Relaxed crystal structures

AgCdF5 (P-1), relaxed in r2SCAN:
{"group": "P-1", "cell": {"a": 4.169, "b": 4.867, "c": 5.903, "alpha": 94.46, "beta": 104.29, "gamma": 106.42}, "sites": [["Ag", "1a", 0, 0, 0], ["Cd", "1g", 0, 0.5, 0.5], ["F", "1h", 0.5, 0.5, 0.5], ["F", "2i", 0.0941, 0.8907, 0.3084], ["F", "2i", 0.2233, 0.7407, 0.8867]]}

AgMgAlF6 (Imma), relaxed in r2SCAN:
{"group": "Imma", "cell": {"a": 7.078, "b": 6.985, "c": 10.069}, "sites": [["Al", "4a", 0, 0, 0], ["Mg", "4c", 0.25, 0.25, 0.25], ["Ag", "4b", 0, 0, 0.5], ["F", "4e", 0, 0.25, 0.9491], ["F", "4e", 0, 0.25, 0.3343], ["F", "16j", 0.182, 0.0505, 0.1197]]}

AgMgScF6 (Imma), relaxed in r2SCAN:
{"group": "Imma", "cell": {"a": 7.278, "b": 7.644, "c": 10.389}, "sites": [["Sc", "4a", 0, 0, 0], ["Mg", "4c", 0.25, 0.25, 0.25], ["Ag", "4b", 0, 0, 0.5], ["F", "4e", 0, 0.25, 0.9352], ["F", "4e", 0, 0.25, 0.3197], ["F", "16j", 0.2032, 0.0646, 0.1209]]}

AgMgGaF6 (Imma), relaxed in r2SCAN:
{"group": "Imma", "cell": {"a": 7.133, "b": 7.233, "c": 10.199}, "sites": [["Ga", "4a", 0, 0, 0], ["Mg", "4c", 0.25, 0.25, 0.25], ["Ag", "4b", 0, 0, 0.5], ["F", "4e", 0, 0.25, 0.9402], ["F", "4e", 0, 0.25, 0.3307], ["F", "16j", 0.1903, 0.0552, 0.1209]]}

Na4AgF3 (P63/mmc), relaxed in r2SCAN:
{"group": "P6_3/mmc", "cell": {"a": 3.19, "c": 26.343}, "sites": [["Na", "4f", "1/3", "2/3", 0.051], ["Na", "4e", 0, 0, 0.1543], ["Ag", "2c", "1/3", "2/3", 0.25], ["F", "2a", 0, 0, 0], ["F", "4f", "2/3", "1/3", 0.1023]]}

AgMgVF6 (Imma), relaxed in r2SCAN:
{"group": "Imma", "cell": {"a": 7.195, "b": 7.394, "c": 10.238}, "sites": [["V", "4a", 0, 0, 0], ["Mg", "4c", 0.25, 0.25, 0.25], ["Ag", "4b", 0, 0, 0.5], ["F", "4e", 0, 0.25, 0.9395], ["F", "4e", 0, 0.25, 0.3268], ["F", "16j", 0.1958, 0.0581, 0.121]]}

AgMgVF6 (Imma), relaxed in PBE:
{"group": "Imma", "cell": {"a": 7.331, "b": 7.39, "c": 10.451}, "sites": [["V", "4a", 0, 0, 0], ["Mg", "4c", 0.25, 0.25, 0.25], ["Ag", "4b", 0, 0, 0.5], ["F", "4e", 0, 0.25, 0.9473], ["F", "4e", 0, 0.25, 0.3231], ["F", "16j", 0.1957, 0.0547, 0.1203]]}
